Relaxed structures: PtO2 on GaS

In the stack, the two sheets are strained by up to about 3% to share a cell.

The stack (Ga6O8Pt4S6), relaxed in r2SCAN+rVV10:
24
Lattice="6.2128 0 0 -3.1064 5.3804 0 0 0 23.5165" pbc="T T F"
S 2.071 0 7.004
S -1.036 1.793 7.005
S 2.071 3.587 7.004
Ga 0 0 8.076
Ga 3.106 1.793 8.079
Ga 0 3.587 8.08
Ga 3.106 1.793 10.522
Ga 0 3.587 10.519
Ga -3.106 5.38 10.517
S -1.033 1.798 11.587
S 2.069 3.587 11.594
S -1.035 5.376 11.592
O 1.862 1.071 14.613
O 4.968 1.063 14.616
O 0.309 3.756 14.609
O 3.419 3.757 14.611
Pt 0.311 0.17 15.568
Pt 3.416 0.17 15.568
Pt -1.243 2.86 15.567
Pt 1.863 2.861 15.567
O 0.311 1.964 16.524
O 3.416 1.964 16.524
O -1.244 4.653 16.524
O 1.863 4.655 16.524
